Relaxed surfaces of Sc4S3 (Cmmm)

Miller indices refer to the conventional cell with roughly a = 7.2 Å, b = 10.2 Å, c = 3.6 Å. A slab's termination, or an adsorbate's site, needn't be the most stable one. Unless it was free, the lattice is the bulk crystal's, which may come from another functional.

A (010) slab (9 S and 12 Sc atoms), relaxed in r2SCAN with the first 7 atoms held:
21
Lattice="3.6386 0 0 0 7.2301 0 0 0 27.6397" pbc="T T F"
Sc 1.819 0 12.549
S 0 1.808 12.547
Sc 1.819 3.615 12.545
S 0 5.423 12.547
S 1.819 0 15.095
Sc 0 1.81 15.095
Sc 0 5.42 15.095
S 0 1.791 7.302
S 0 5.439 7.302
Sc 1.819 3.615 7.617
Sc 1.819 0 7.94
Sc 0 1.819 9.972
Sc 0 5.411 9.972
S 1.819 3.615 10.056
S 0 1.827 17.604
S 0 5.403 17.604
Sc 1.819 0 17.693
Sc 1.819 3.615 17.805
Sc 0 1.823 20.074
Sc 0 5.407 20.074
S 1.819 3.615 20.448
